Relaxed surfaces of Si3Ni3Ga2 (R-3m)

Miller indices refer to the conventional cell with roughly a = 3.9 Å, c = 24.3 Å. A slab's termination, or an adsorbate's site, needn't be the most stable one. Unless it was free, the lattice is the bulk crystal's, which may come from another functional.

A (0001) slab (4 Ga, 6 Ni and 6 Si atoms), relaxed in r2SCAN with the first 6 atoms held:
16
Lattice="3.8642 0 0 -1.9321 3.3465 0 0 0 28.6171" pbc="T T F"
Si 0 0 11.849
Ni 0 2.231 12.611
Ga 1.932 1.115 13.565
Si 0 2.231 15.052
Ni 1.932 1.115 15.88
Si 0 0 16.707
Si 0 0 7.218
Ni 0 2.231 7.81
Si 1.932 1.115 8.618
Ga 0 2.231 10.133
Ni 1.932 1.115 11.083
Ga 1.932 1.115 18.197
Ni 0 0 19.125
Si 0 2.231 20.082
Ni 1.932 1.115 20.606
Ga 0 0 21.746

A (1 0 -1 10) slab (12 Ga, 18 Ni and 18 Si atoms), relaxed in r2SCAN:
48
Lattice="3.8642 0 0 0 13.7633 0 0 0 23.9496" pbc="T T F"
Ga 0 5.83 6.732
Si 0 2.933 6.935
Ga 0 0.068 6.962
Ni 1.932 1.613 7.063
Ni 1.932 4.198 7.141
Si 0 8.395 7.133
Si 0 11.252 7.136
Ni 1.932 9.914 7.155
Si 1.932 5.67 8.841
Si 1.932 0.168 8.935
Ga 1.932 8.416 8.889
Ni 0 4.304 8.978
Si 1.932 11.226 9.021
Ga 1.932 2.843 9.115
Ni 0 6.93 9.145
Ni 0 12.599 9.112
Ni 1.932 7.006 10.93
Ga 0 11.167 10.916
Si 0 0.109 11.037
Ni 1.932 1.484 11
Si 0 2.844 10.957
Si 0 8.337 10.996
Ni 1.932 9.678 11.021
Ga 0 5.509 11.082
Ga 1.932 0.117 12.868
Ni 0 4.143 12.95
Si 1.932 5.518 12.912
Ni 0 9.712 12.929
Si 1.932 2.783 12.993
Ga 1.932 8.222 13.034
Si 1.932 11.053 12.953
Ni 0 12.384 13.019
Ga 0 2.784 14.834
Ni 1.932 6.791 14.837
Ni 1.932 12.46 14.804
Si 0 8.164 14.928
Ni 1.932 1.323 14.971
Si 0 5.458 15.015
Ga 0 10.974 15.061
Si 0 13.719 15.108
Ni 0 1.429 16.809
Si 1.932 8.138 16.814
Ni 0 9.476 16.794
Si 1.932 10.995 16.817
Ni 0 4.014 16.886
Si 1.932 2.694 17.015
Ga 1.932 5.559 16.987
Ga 1.932 13.56 17.217

A (10-14) slab (8 Ga, 12 Ni and 12 Si atoms), relaxed in r2SCAN:
32
Lattice="3.8642 0 0 0 9.2144 0 0 0 25.0056" pbc="T T F"
Ga 0 3.497 7.088
Ni 1.932 4.806 7.622
Si 1.932 0.221 7.717
Si 0 5.983 8.02
Ni 0 1.424 8.232
Ni 1.932 7.157 8.633
Si 1.932 2.661 8.662
Ga 0 8.534 9.186
Ga 1.932 5.043 9.966
Ni 0 6.423 10.441
Si 0 1.741 10.497
Si 1.932 7.611 10.977
Ni 1.932 2.998 11.072
Si 0 4.246 11.599
Ni 0 8.766 11.666
Ga 1.932 0.955 12.136
Ga 0 6.639 12.87
Ni 1.932 8.043 13.339
Si 1.932 3.348 13.407
Ni 0 4.596 13.933
Si 0 9.197 14.029
Si 1.932 5.853 14.509
Ni 1.932 1.171 14.565
Ga 0 2.551 15.04
Ga 1.932 8.274 15.82
Si 0 4.933 16.344
Ni 0 0.437 16.373
Ni 1.932 6.17 16.774
Si 1.932 1.611 16.986
Si 0 7.373 17.288
Ni 0 2.788 17.383
Ga 1.932 4.097 17.918

A (10-17) slab (10 Ga, 15 Ni and 15 Si atoms), relaxed in r2SCAN with the first 15 atoms held:
40
Lattice="3.8642 0 0 -1.9321 11.2236 0 0 0 25.4311" pbc="T T F"
Si 0 9.644 10.779
Ni 1.932 11.015 11.004
Si 1.932 1.162 11.23
Ga 1.932 3.782 11.798
Ni 0 5.244 11.935
Si 1.932 6.567 12.206
Ni 0 7.891 12.477
Ga 1.932 9.352 12.615
Si 0 0.749 13.183
Ni 1.932 2.119 13.408
Si 0 3.49 13.634
Ga 0 6.11 14.201
Ni 1.932 7.572 14.339
Si 0 8.895 14.61
Ni 1.932 10.219 14.881
Ga 0 10.536 7.049
Ni 0 0.737 7.207
Si 1.932 2.031 7.282
Ga 1.932 4.86 7.592
Ni 0 3.221 7.723
Si 1.932 7.316 8.373
Ni 0 8.739 8.628
Si 1.932 10.06 8.745
Ga 0 1.508 9.437
Ni 1.932 2.974 9.54
Si 0 4.334 9.659
Ni 1.932 5.53 10.158
Ga 0 7.017 10.152
Ga 1.932 0.453 15.026
Si 1.932 3.049 15.65
Ni 0 4.383 15.718
Si 1.932 5.713 16.001
Ga 1.932 8.498 16.657
Ni 0 9.982 16.801
Si 0 0.064 17.106
Ni 1.932 1.336 17.241
Ga 0 2.811 17.628
Si 0 5.355 17.879
Ni 1.932 6.63 18.044
Si 0 7.935 18.242

A (11-20) slab (12 Ga, 18 Ni and 18 Si atoms), relaxed in r2SCAN:
48
Lattice="6.6929 0 0 2.231 8.0621 0 0 0 23.6404" pbc="T T F"
Ga 4.443 1.68 6.837
Ga 4.481 6.382 6.837
Si 0 0 6.927
Ni 2.182 0.748 6.988
Si 2.186 3.285 7.038
Si 6.738 4.777 7.038
Ni 6.742 7.314 6.988
Ni 4.462 4.031 7.118
Si 3.346 0 8.831
Ga 1.126 1.724 8.861
Si 5.601 3.184 8.887
Si 3.323 4.878 8.887
Ga 7.798 6.339 8.861
Ni 5.595 0.749 8.967
Ni 3.329 7.313 8.967
Ni 1.115 4.031 9.088
Ni 2.24 0.734 10.842
Ga 4.461 1.724 10.847
Ni 4.462 4.031 10.819
Ga 4.463 6.338 10.847
Ni 6.684 7.328 10.842
Si 0 0 10.867
Si 2.256 3.198 10.896
Si 6.668 4.864 10.896
Si 5.602 3.198 12.744
Si 3.322 4.864 12.744
Si 3.346 0 12.774
Ni 5.586 0.734 12.798
Ga 1.114 1.724 12.793
Ni 1.115 4.031 12.822
Ga 7.809 6.338 12.793
Ni 3.337 7.328 12.798
Ni 4.462 4.031 14.553
Ni 2.248 0.749 14.673
Ni 6.675 7.313 14.673
Si 0 0 14.809
Ga 4.472 1.724 14.78
Si 2.254 3.184 14.753
Si 6.67 4.878 14.753
Ga 4.452 6.339 14.78
Ni 1.115 4.031 16.522
Si 5.532 3.285 16.602
Si 3.392 4.777 16.602
Si 3.346 0 16.714
Ni 5.528 0.748 16.653
Ni 3.396 7.314 16.653
Ga 1.096 1.68 16.803
Ga 7.827 6.382 16.803
